Relaxed structures: P6322 Ni3N(0001) on I4/mmm La2O2Te(103)

6 cells of Ni3N(0001) on 3 of La2O2Te(103), with [1-210] along [3-1-1]; the film is strained by +3.0% and −0.8% in the plane and −1.1% along its normal. The learned potential PET-MAD placed the film on the substrate, for up to three pairs of terminations. DFT then relaxed up to 6 Å on each side of the interface, with the rest of the substrate held and the rest of the film rigid, and the same atoms of each slab alone.

The interface (42 La, 36 N, 108 Ni, 42 O and 21 Te atoms), relaxed in r2SCAN+rVV10:
249
Lattice="2.0565 8.9872 0 -12.339 0 0 0 0 46.08" pbc="T T F"
O -10.281 4.047 6.871
O -6.168 4.047 6.871
O -2.055 4.047 6.871
La -10.285 1.771 7.541
La -6.172 1.771 7.541
La -2.059 1.771 7.541
Te -10.29 7.929 7.537
Te -6.176 7.929 7.537
Te -2.063 7.929 7.537
La -8.232 4.905 7.571
La -4.119 4.905 7.571
La -0.006 4.905 7.571
O -8.227 2.67 8.286
O -4.114 2.67 8.286
O -0.001 2.67 8.286
O -10.282 1.33 9.8
O -6.169 1.33 9.8
O -2.056 1.33 9.8
La -8.228 7.998 10.406
La -4.115 7.998 10.406
La -0.002 7.998 10.406
Te -10.282 5.098 10.481
Te -6.169 5.098 10.481
Te -2.056 5.098 10.481
La -8.227 2.172 10.637
La -4.114 2.172 10.637
La -0.001 2.172 10.637
O -10.283 8.901 11.263
O -6.17 8.901 11.263
O -2.057 8.901 11.263
O -8.226 7.506 12.742
O -4.113 7.506 12.742
O 0 7.506 12.742
La -8.226 5.225 13.417
La -4.113 5.225 13.417
La 0 5.225 13.417
Te -10.283 2.307 13.489
Te -6.17 2.307 13.489
Te -2.057 2.307 13.489
La -10.283 8.375 13.562
La -6.17 8.375 13.562
La -2.057 8.375 13.562
O -10.283 6.094 14.237
O -6.169 6.094 14.237
O -2.056 6.094 14.237
O -8.226 4.683 15.733
O -4.113 4.683 15.733
O 0 4.683 15.733
La -8.226 2.402 16.407
La -4.113 2.402 16.407
La 0 2.402 16.407
Te -8.226 8.47 16.48
Te -4.113 8.47 16.48
Te 0 8.47 16.48
La -10.283 5.552 16.553
La -6.17 5.552 16.553
La -2.057 5.552 16.553
O -10.283 3.271 17.228
O -6.17 3.271 17.228
O -2.057 3.271 17.228
O -8.226 1.859 18.723
O -4.113 1.859 18.723
O 0 1.859 18.723
La -10.283 8.565 19.398
La -6.169 8.565 19.398
La -2.057 8.565 19.398
La -10.283 2.728 19.544
La -6.17 2.728 19.544
La -2.057 2.728 19.544
Te -8.226 5.647 19.471
Te -4.113 5.647 19.471
Te 0 5.647 19.471
O -10.283 0.447 20.219
O -6.17 0.447 20.219
O -2.057 0.447 20.219
O -10.285 8.05 21.706
O -6.161 8.05 21.736
O -2.072 8.064 21.725
Te 0.009 2.843 22.438
La -10.3 5.747 22.374
La -6.162 5.747 22.416
La -2.059 5.763 22.36
Te -8.229 2.781 22.529
Te -4.119 2.794 22.499
La -8.234 8.907 22.527
La -4.119 8.919 22.536
La 0.002 8.915 22.517
O -8.229 6.636 23.151
O -4.104 6.663 23.203
O -0.021 6.664 23.152
O -10.353 5.206 24.647
O -2.009 5.213 24.646
O -6.161 5.229 24.709
La -2.017 2.943 25.266
Te -0.069 0.077 25.359
La -10.314 2.938 25.422
La -6.191 2.968 25.493
La -8.268 6.134 25.498
La -4.081 6.062 25.544
La -0.002 6.166 25.509
Te -8.283 0.001 25.803
Te -4.168 0.065 25.818
O -4.028 3.706 26.093
O -8.293 3.853 26.065
O 0.006 3.799 26.358
Ni -0.025 0.082 27.876
Ni -2.601 0.652 27.91
Ni -0.883 2.801 27.926
Ni -3.508 3.191 27.888
Ni -8.7 4.022 27.925
Ni -2.375 7.615 27.947
Ni -5.28 1.122 28.025
Ni -7.94 1.538 27.977
Ni 0.96 4.559 28.007
Ni -7.672 8.552 27.977
Ni -1.681 5.149 28.141
Ni -9.499 6.521 28.141
Ni -5.088 8.008 28.051
Ni -10.448 1.996 28.189
Ni -6.149 3.52 28.249
Ni -6.895 6.162 28.171
Ni 0.321 7.156 28.185
Ni -4.131 5.697 28.284
N -6.751 0.571 28.949
N -2.31 2.165 28.883
N -9.159 8.107 28.937
N -10.166 3.592 28.981
N -5.707 5.106 28.994
N -1.234 6.657 28.99
Ni -1.145 1.155 29.983
Ni -3.787 1.67 30.015
Ni -9.87 5.102 30.046
Ni -8.278 0.152 30.084
Ni -10.926 0.595 30.066
Ni -6.445 2.055 30.088
Ni -8.996 2.635 30.094
Ni 0.647 3.167 30.09
Ni -2.001 3.632 30.059
Ni -4.589 4.099 30.144
Ni -7.281 4.675 30.127
Ni -0.127 5.605 30.127
Ni -2.726 6.201 30.149
Ni -5.382 6.635 30.149
Ni -8.018 7.146 30.117
Ni 1.71 7.682 30.106
Ni -0.936 8.178 30.067
Ni -3.557 8.591 30.08
N -4.142 0.193 31.098
N 0.298 1.654 31.097
N -7.54 3.144 31.138
N -3.098 4.66 31.138
N 1.36 6.157 31.123
N -6.534 7.659 31.147
Ni -2.635 0.654 32.134
Ni -10.527 2.131 32.14
Ni -0.054 0.159 32.167
Ni -5.287 1.171 32.174
Ni -7.942 1.637 32.17
Ni -0.843 2.657 32.158
Ni -3.468 3.14 32.168
Ni -6.053 3.621 32.161
Ni -8.718 4.152 32.182
Ni 0.988 4.647 32.171
Ni -1.591 5.117 32.166
Ni -4.252 5.661 32.195
Ni -6.915 6.135 32.174
Ni -9.484 6.619 32.156
Ni 0.193 7.161 32.169
Ni -2.422 7.668 32.173
Ni -5.026 8.128 32.171
Ni -7.696 8.665 32.181
N -6.771 0.643 33.207
N -2.315 2.141 33.207
N -10.198 3.639 33.207
N -5.742 5.137 33.207
N -1.287 6.635 33.207
N -9.17 8.133 33.207
Ni -8.272 0.166 34.241
Ni -10.859 0.65 34.25
Ni -3.816 1.664 34.241
Ni -6.403 2.148 34.25
Ni 0.64 3.162 34.241
Ni -1.948 3.646 34.25
Ni -7.243 4.66 34.241
Ni -9.831 5.144 34.25
Ni -2.788 6.158 34.241
Ni -5.375 6.642 34.25
Ni 1.668 7.655 34.241
Ni -0.919 8.14 34.25
Ni -1.164 1.133 34.266
Ni -9.047 2.631 34.266
Ni -4.591 4.129 34.266
Ni -0.135 5.627 34.266
Ni -8.019 7.125 34.266
Ni -3.563 8.623 34.266
N -4.135 0.158 35.294
N 0.321 1.656 35.294
N -7.563 3.154 35.294
N -3.107 4.652 35.294
N 1.349 6.15 35.294
N -6.534 7.648 35.294
Ni -0.039 0.133 36.314
Ni -2.628 0.639 36.311
Ni -5.295 1.175 36.337
Ni -7.922 1.631 36.314
Ni -10.511 2.137 36.311
Ni -0.839 2.672 36.337
Ni -3.466 3.128 36.314
Ni -6.055 3.635 36.311
Ni -8.722 4.17 36.337
Ni 0.989 4.626 36.314
Ni -1.599 5.132 36.311
Ni -4.267 5.668 36.337
Ni -6.894 6.124 36.314
Ni -9.483 6.63 36.311
Ni 0.189 7.166 36.337
Ni -2.438 7.622 36.314
Ni -5.027 8.128 36.311
Ni -7.694 8.664 36.337
N -6.766 0.64 37.401
N -2.311 2.138 37.401
N -10.194 3.636 37.401
N -5.738 5.133 37.401
N -1.282 6.631 37.401
N -9.165 8.129 37.401
Ni -8.279 0.14 38.407
Ni -10.887 0.676 38.425
Ni -1.144 1.116 38.43
Ni -3.823 1.638 38.407
Ni -6.432 2.174 38.425
Ni -9.027 2.614 38.43
Ni 0.633 3.135 38.407
Ni -1.976 3.672 38.425
Ni -4.572 4.111 38.43
Ni -7.251 4.633 38.407
Ni -9.859 5.17 38.425
Ni -0.116 5.609 38.43
Ni -2.795 6.131 38.407
Ni -5.403 6.667 38.425
Ni -7.999 7.107 38.43
Ni 1.661 7.629 38.407
Ni -0.948 8.165 38.425
Ni -3.543 8.605 38.43
N -4.175 0.164 39.279
N 0.281 1.662 39.279
N -7.602 3.16 39.279
N -3.146 4.658 39.279
N 1.309 6.156 39.279
N -6.574 7.654 39.279

The strained slab of P6322 Ni3N(0001) alone (36 N and 108 Ni atoms), relaxed in r2SCAN+rVV10:
144
Lattice="2.0565 8.9872 0 -12.339 0 0 0 0 25.6" pbc="T T F"
Ni -0.098 0.178 7.212
Ni -2.656 0.576 7.225
Ni -5.19 1.19 7.219
Ni -7.982 1.675 7.212
Ni -10.54 2.074 7.225
Ni -0.735 2.688 7.219
Ni -3.526 3.174 7.212
Ni -6.084 3.572 7.225
Ni -8.617 4.186 7.219
Ni 0.929 4.671 7.212
Ni -1.629 5.07 7.225
Ni -4.163 5.683 7.219
Ni -6.953 6.17 7.212
Ni -9.511 6.567 7.225
Ni 0.294 7.181 7.219
Ni -2.498 7.667 7.212
Ni -5.056 8.065 7.225
Ni -7.59 8.679 7.219
N -6.728 0.658 7.966
N -2.272 2.156 7.966
N -10.155 3.654 7.965
N -5.7 5.152 7.966
N -1.243 6.65 7.966
N -9.127 8.148 7.966
Ni -8.264 0.188 9.204
Ni -10.871 0.646 9.198
Ni -1.182 1.156 9.213
Ni -3.808 1.686 9.204
Ni -6.415 2.144 9.198
Ni -9.066 2.654 9.213
Ni 0.647 3.184 9.204
Ni -1.959 3.642 9.198
Ni -4.61 4.152 9.213
Ni -7.235 4.682 9.204
Ni -9.843 5.139 9.198
Ni -0.154 5.65 9.213
Ni -2.78 6.179 9.204
Ni -5.387 6.637 9.198
Ni -8.037 7.148 9.213
Ni 1.676 7.678 9.204
Ni -0.931 8.135 9.198
Ni -3.582 8.646 9.213
N -4.138 0.173 10.218
N 0.318 1.671 10.218
N -7.566 3.169 10.218
N -3.11 4.667 10.218
N 1.346 6.165 10.218
N -6.537 7.663 10.218
Ni -0.048 0.158 11.269
Ni -2.639 0.651 11.265
Ni -5.293 1.179 11.288
Ni -7.932 1.656 11.269
Ni -10.522 2.149 11.265
Ni -0.837 2.677 11.288
Ni -3.476 3.154 11.269
Ni -6.066 3.647 11.265
Ni -8.72 4.175 11.288
Ni 0.98 4.652 11.269
Ni -1.611 5.145 11.265
Ni -4.265 5.673 11.288
Ni -6.903 6.15 11.269
Ni -9.494 6.643 11.265
Ni 0.191 7.17 11.288
Ni -2.448 7.648 11.269
Ni -5.038 8.141 11.265
Ni -7.692 8.668 11.288
N -6.773 0.657 12.313
N -2.317 2.155 12.313
N -10.201 3.652 12.313
N -5.745 5.15 12.313
N -1.289 6.648 12.313
N -9.172 8.146 12.313
Ni -8.274 0.179 13.347
Ni -3.818 1.677 13.347
Ni 0.637 3.175 13.347
Ni -7.246 4.673 13.347
Ni -2.79 6.171 13.347
Ni 1.666 7.669 13.347
Ni -10.862 0.663 13.355
Ni -1.166 1.147 13.371
Ni -6.406 2.161 13.355
Ni -9.05 2.644 13.371
Ni -1.95 3.659 13.355
Ni -4.594 4.142 13.371
Ni -9.833 5.157 13.355
Ni -0.138 5.64 13.371
Ni -5.378 6.655 13.355
Ni -8.021 7.138 13.371
Ni -0.922 8.153 13.355
Ni -3.566 8.636 13.371
N -4.138 0.172 14.4
N 0.318 1.669 14.4
N -7.565 3.167 14.4
N -3.11 4.665 14.4
N 1.346 6.163 14.4
N -6.537 7.661 14.4
Ni -0.041 0.146 15.419
Ni -2.63 0.652 15.417
Ni -5.297 1.188 15.442
Ni -7.925 1.644 15.419
Ni -10.514 2.15 15.417
Ni -0.842 2.686 15.442
Ni -3.469 3.142 15.419
Ni -6.058 3.648 15.417
Ni -8.725 4.184 15.442
Ni 0.987 4.64 15.419
Ni -1.602 5.146 15.417
Ni -4.269 5.682 15.442
Ni -6.896 6.138 15.419
Ni -9.485 6.644 15.417
Ni 0.187 7.179 15.442
Ni -2.441 7.635 15.419
Ni -5.03 8.142 15.417
Ni -7.697 8.677 15.442
N -6.769 0.653 16.507
N -2.313 2.151 16.507
N -10.196 3.649 16.507
N -5.741 5.147 16.507
N -1.285 6.645 16.507
N -9.168 8.143 16.507
Ni -8.281 0.153 17.513
Ni -10.89 0.689 17.531
Ni -1.147 1.129 17.536
Ni -3.826 1.651 17.513
Ni -6.434 2.187 17.531
Ni -9.03 2.627 17.536
Ni 0.63 3.149 17.513
Ni -1.978 3.685 17.531
Ni -4.574 4.125 17.536
Ni -7.253 4.647 17.513
Ni -9.862 5.183 17.531
Ni -0.119 5.622 17.536
Ni -2.797 6.145 17.513
Ni -5.406 6.681 17.531
Ni -8.002 7.12 17.536
Ni 1.658 7.643 17.513
Ni -0.95 8.178 17.531
Ni -3.546 8.618 17.536
N -4.177 0.177 18.385
N 0.279 1.675 18.385
N -7.605 3.173 18.385
N -3.149 4.671 18.385
N 1.307 6.169 18.385
N -6.577 7.667 18.385

The interface (42 La, 36 N, 108 Ni, 42 O and 21 Te atoms), relaxed in r2SCAN+rVV10:
249
Lattice="2.0565 8.9872 0 -12.339 0 0 0 0 46.08" pbc="T T F"
O -10.281 4.047 7.116
O -6.168 4.047 7.116
O -2.055 4.047 7.116
La -10.285 1.771 7.787
La -6.172 1.771 7.787
La -2.059 1.771 7.787
La -8.232 4.905 7.816
La -4.119 4.905 7.816
La -0.006 4.905 7.816
Te -10.29 7.929 7.783
Te -6.176 7.929 7.783
Te -2.063 7.929 7.783
O -8.227 2.67 8.531
O -4.114 2.67 8.531
O -0.001 2.67 8.531
O -10.282 1.33 10.045
O -6.169 1.33 10.045
O -2.056 1.33 10.045
Te -10.282 5.098 10.726
Te -6.169 5.098 10.726
Te -2.056 5.098 10.726
La -8.228 7.998 10.651
La -4.115 7.998 10.651
La -0.002 7.998 10.651
La -8.227 2.172 10.882
La -4.114 2.172 10.882
La -0.001 2.172 10.882
O -10.283 8.901 11.508
O -6.17 8.901 11.508
O -2.057 8.901 11.508
O -8.226 7.506 12.987
O -4.113 7.506 12.987
O 0 7.506 12.987
Te -10.283 2.307 13.735
Te -6.17 2.307 13.735
Te -2.057 2.307 13.735
La -8.226 5.225 13.662
La -4.113 5.225 13.662
La 0 5.225 13.662
La -10.283 8.375 13.808
La -6.17 8.375 13.808
La -2.057 8.375 13.808
O -10.283 6.094 14.482
O -6.169 6.094 14.482
O -2.056 6.094 14.482
O -8.226 4.683 15.978
O -4.113 4.683 15.978
O 0 4.683 15.978
La -8.226 2.402 16.652
La -4.113 2.402 16.652
La 0 2.402 16.652
Te -8.226 8.47 16.725
Te -4.113 8.47 16.725
Te 0 8.47 16.725
La -10.283 5.552 16.798
La -6.17 5.552 16.798
La -2.057 5.552 16.798
O -10.283 3.271 17.473
O -6.17 3.271 17.473
O -2.057 3.271 17.473
O -8.226 1.859 18.968
O -4.113 1.859 18.968
O 0 1.859 18.968
La -10.283 8.565 19.643
La -6.169 8.565 19.643
La -2.057 8.565 19.643
Te -8.226 5.647 19.716
Te -4.113 5.647 19.716
Te 0 5.647 19.716
La -10.283 2.728 19.789
La -6.17 2.728 19.789
La -2.057 2.728 19.789
O -10.283 0.447 20.464
O -6.17 0.447 20.464
O -2.057 0.447 20.464
O -2.045 8.046 21.962
O -10.28 8.058 21.965
O -6.177 8.062 21.984
Te -4.1 2.831 22.62
La -10.277 5.744 22.645
La -6.181 5.763 22.614
La -2.027 5.758 22.65
La -4.099 8.902 22.748
Te -8.249 2.754 22.777
Te 0.008 2.79 22.791
La -8.246 8.918 22.784
La 0.004 8.929 22.768
O -4.111 6.646 23.409
O -8.233 6.664 23.443
O 0.025 6.676 23.45
O -10.274 5.182 24.884
O -6.21 5.274 24.883
O -1.977 5.276 24.943
La -6.137 2.955 25.513
Te -4.201 0.164 25.647
La -2.076 3.01 25.668
La -4.107 6.072 25.741
La -8.236 6.066 25.79
La 0.052 6.198 25.801
La -10.308 3 25.86
Te -10.219 8.921 25.875
O -4.151 3.798 26.044
Te -8.3 0.11 26.228
O -8.163 3.755 26.43
O 0.022 3.901 26.502
N -10.024 5.467 27.765
N -5.468 6.575 27.791
N -0.857 7.925 27.812
N -6.38 2.402 27.929
N -2.142 4.008 27.937
N -10.917 1.251 27.968
Ni -4.269 0.028 28.334
Ni -7.845 3.369 28.363
Ni -0.399 4.372 28.358
Ni -9.272 8.532 28.429
Ni -6.788 0.786 28.502
Ni -6.707 7.699 28.472
Ni -9.267 1.216 28.591
Ni 0.435 8.72 28.724
Ni -10.238 4.005 28.83
Ni -6.017 5.274 28.842
Ni -8.601 5.874 28.82
Ni -1.558 6.622 28.777
Ni -4.114 7.186 28.801
Ni 0.169 1.991 28.904
Ni -2.396 2.52 28.882
Ni -4.935 2.685 28.857
Ni -3.366 4.816 28.885
Ni 1.162 6.287 28.859
N -1.36 1.288 29.749
N -9.165 2.79 29.687
N -8.196 7.414 29.667
N -3.68 8.755 29.654
N -0.351 5.656 29.798
N -4.834 4.274 29.858
Ni -2.874 0.799 30.72
Ni -8.033 1.801 30.745
Ni -5.234 8.338 30.735
Ni -7.815 8.852 30.727
Ni -0.171 0.301 30.779
Ni -5.436 1.23 30.763
Ni -10.622 2.329 30.78
Ni -6.311 3.795 30.84
Ni -8.793 4.297 30.821
Ni -7.083 6.391 30.805
Ni -9.679 6.889 30.798
Ni 0.021 7.245 30.811
Ni -2.587 7.775 30.779
Ni -0.986 2.768 30.91
Ni -3.654 3.27 30.924
Ni 0.82 4.716 30.868
Ni -1.805 5.277 30.875
Ni -4.412 5.796 30.885
N -11.032 0.834 31.826
N -6.586 2.265 31.846
N -9.995 5.325 31.821
N -5.581 6.848 31.836
N -1.112 8.304 31.825
N -2.146 3.787 31.922
Ni -4.318 0.312 32.885
Ni -6.961 0.777 32.867
Ni -9.537 1.299 32.863
Ni 0.165 1.806 32.912
Ni -2.531 2.262 32.908
Ni -5.12 2.768 32.902
Ni -7.737 3.288 32.902
Ni -10.352 3.821 32.889
Ni -0.626 4.268 32.915
Ni -3.284 4.825 32.938
Ni -5.931 5.313 32.879
Ni -8.517 5.787 32.874
Ni 1.181 6.313 32.886
Ni -1.462 6.806 32.894
Ni -4.076 7.298 32.871
Ni -6.723 7.838 32.889
Ni -9.334 8.309 32.87
Ni 0.391 8.787 32.856
N -1.339 1.295 33.934
N -9.222 2.793 33.934
N -4.766 4.291 33.934
N -0.311 5.789 33.934
N -8.194 7.287 33.934
N -3.738 8.785 33.934
Ni -0.194 0.283 34.984
Ni -2.84 0.826 34.96
Ni -5.427 1.305 34.966
Ni -8.078 1.781 34.984
Ni -10.723 2.324 34.96
Ni -0.972 2.803 34.966
Ni -3.622 3.279 34.984
Ni -6.267 3.822 34.96
Ni -8.855 4.301 34.966
Ni 0.834 4.776 34.984
Ni -1.812 5.32 34.96
Ni -4.399 5.799 34.966
Ni -7.049 6.274 34.984
Ni -9.695 6.817 34.96
Ni 0.057 7.297 34.966
Ni -2.594 7.772 34.984
Ni -5.239 8.315 34.96
Ni -7.827 8.794 34.966
N -11.045 0.814 36.009
N -6.589 2.312 36.009
N -2.133 3.809 36.009
N -10.017 5.307 36.009
N -5.561 6.805 36.009
N -1.105 8.303 36.009
Ni -4.318 0.314 37.049
Ni -6.934 0.798 37.03
Ni -9.549 1.298 37.022
Ni 0.138 1.812 37.049
Ni -2.478 2.296 37.03
Ni -5.093 2.796 37.022
Ni -7.746 3.309 37.049
Ni -10.361 3.793 37.03
Ni -0.637 4.294 37.022
Ni -3.29 4.807 37.049
Ni -5.906 5.291 37.03
Ni -8.521 5.792 37.022
Ni 1.166 6.305 37.049
Ni -1.45 6.789 37.03
Ni -4.065 7.29 37.022
Ni -6.718 7.803 37.049
Ni -9.333 8.287 37.03
Ni 0.391 8.787 37.022
N -1.357 1.296 38.225
N -9.241 2.794 38.225
N -4.785 4.292 38.225
N -0.329 5.79 38.225
N -8.213 7.288 38.225
N -3.757 8.786 38.225
Ni -0.16 0.228 39.028
Ni -2.906 0.784 39.005
Ni -5.411 1.365 39.022
Ni -8.043 1.726 39.028
Ni -10.789 2.282 39.005
Ni -0.955 2.862 39.022
Ni -3.587 3.224 39.028
Ni -6.333 3.78 39.005
Ni -8.838 4.36 39.022
Ni 0.869 4.722 39.028
Ni -1.878 5.278 39.005
Ni -4.383 5.858 39.022
Ni -7.014 6.22 39.028
Ni -9.761 6.776 39.005
Ni 0.073 7.356 39.022
Ni -2.559 7.718 39.028
Ni -5.305 8.274 39.005
Ni -7.81 8.854 39.022

The strained slab of P6322 Ni3N(0001) alone (36 N and 108 Ni atoms), relaxed in r2SCAN+rVV10:
144
Lattice="2.0565 8.9872 0 -12.339 0 0 0 0 25.6" pbc="T T F"
N -11 0.831 7.248
N -6.544 2.329 7.248
N -2.088 3.827 7.248
N -9.971 5.324 7.247
N -5.516 6.822 7.248
N -1.06 8.321 7.248
Ni -4.284 0.311 8.088
Ni -6.929 0.849 8.078
Ni -9.553 1.296 8.086
Ni 0.172 1.808 8.088
Ni -2.473 2.347 8.078
Ni -5.097 2.794 8.086
Ni -7.711 3.306 8.088
Ni -10.356 3.845 8.078
Ni -0.641 4.292 8.086
Ni -3.255 4.804 8.088
Ni -5.901 5.343 8.078
Ni -8.524 5.79 8.086
Ni 1.201 6.302 8.088
Ni -1.445 6.841 8.078
Ni -4.069 7.287 8.086
Ni -6.683 7.8 8.088
Ni -9.328 8.339 8.078
Ni 0.388 8.786 8.086
N -1.324 1.314 9.114
N -9.208 2.812 9.114
N -4.752 4.31 9.114
N -0.296 5.808 9.114
N -8.18 7.305 9.115
N -3.724 8.803 9.114
Ni -0.188 0.29 10.182
Ni -2.821 0.852 10.162
Ni -5.402 1.315 10.169
Ni -8.072 1.787 10.182
Ni -10.705 2.349 10.162
Ni -0.946 2.813 10.168
Ni -3.616 3.285 10.182
Ni -6.249 3.847 10.162
Ni -8.83 4.311 10.169
Ni 0.84 4.783 10.182
Ni -1.793 5.345 10.162
Ni -4.374 5.809 10.168
Ni -7.043 6.281 10.182
Ni -9.677 6.843 10.162
Ni 0.082 7.307 10.168
Ni -2.588 7.779 10.182
Ni -5.221 8.341 10.162
Ni -7.802 8.805 10.169
N -11.034 0.828 11.198
N -6.578 2.326 11.197
N -2.122 3.824 11.197
N -10.006 5.322 11.197
N -5.55 6.82 11.198
N -1.094 8.318 11.197
Ni -6.937 0.82 12.24
Ni -9.54 1.304 12.238
Ni -2.481 2.318 12.24
Ni -5.084 2.802 12.238
Ni -10.364 3.816 12.24
Ni -0.628 4.3 12.238
Ni -5.909 5.314 12.24
Ni -8.512 5.798 12.238
Ni -1.453 6.811 12.24
Ni -4.056 7.295 12.238
Ni -9.336 8.309 12.24
Ni 0.4 8.793 12.238
Ni -4.296 0.336 12.256
Ni 0.16 1.834 12.256
Ni -7.723 3.331 12.256
Ni -3.268 4.829 12.256
Ni 1.188 6.327 12.256
Ni -6.695 7.825 12.256
N -1.324 1.311 13.288
N -9.208 2.809 13.288
N -4.752 4.307 13.288
N -0.296 5.805 13.288
N -8.179 7.303 13.288
N -3.724 8.8 13.288
Ni -0.18 0.299 14.339
Ni -2.825 0.842 14.314
Ni -5.413 1.321 14.32
Ni -8.063 1.797 14.339
Ni -10.709 2.34 14.314
Ni -0.957 2.819 14.32
Ni -3.607 3.295 14.339
Ni -6.253 3.838 14.314
Ni -8.84 4.317 14.32
Ni 0.849 4.792 14.339
Ni -1.797 5.335 14.314
Ni -4.385 5.814 14.32
Ni -7.035 6.29 14.339
Ni -9.68 6.833 14.314
Ni 0.071 7.312 14.32
Ni -2.579 7.788 14.339
Ni -5.225 8.331 14.314
Ni -7.812 8.81 14.32
N -11.03 0.83 15.364
N -6.575 2.328 15.364
N -2.119 3.825 15.364
N -10.002 5.323 15.364
N -5.546 6.821 15.364
N -1.091 8.319 15.364
Ni -4.304 0.33 16.404
Ni -6.919 0.814 16.384
Ni -9.534 1.314 16.377
Ni 0.152 1.827 16.404
Ni -2.464 2.312 16.384
Ni -5.079 2.812 16.377
Ni -7.731 3.325 16.404
Ni -10.347 3.809 16.384
Ni -0.623 4.31 16.377
Ni -3.275 4.823 16.404
Ni -5.891 5.307 16.384
Ni -8.506 5.808 16.377
Ni 1.18 6.321 16.404
Ni -1.435 6.805 16.384
Ni -4.05 7.306 16.377
Ni -6.703 7.819 16.404
Ni -9.319 8.303 16.384
Ni 0.406 8.803 16.377
N -1.343 1.312 17.579
N -9.226 2.81 17.579
N -4.77 4.308 17.579
N -0.315 5.806 17.579
N -8.198 7.304 17.579
N -3.742 8.802 17.579
Ni -0.145 0.244 18.382
Ni -2.891 0.8 18.359
Ni -5.396 1.381 18.377
Ni -8.028 1.742 18.382
Ni -10.775 2.298 18.359
Ni -0.941 2.878 18.377
Ni -3.572 3.24 18.382
Ni -6.319 3.796 18.359
Ni -8.824 4.376 18.377
Ni 0.883 4.738 18.382
Ni -1.863 5.294 18.359
Ni -4.368 5.874 18.377
Ni -7 6.236 18.382
Ni -9.746 6.792 18.359
Ni 0.088 7.372 18.377
Ni -2.544 7.734 18.382
Ni -5.291 8.29 18.359
Ni -7.796 8.87 18.377
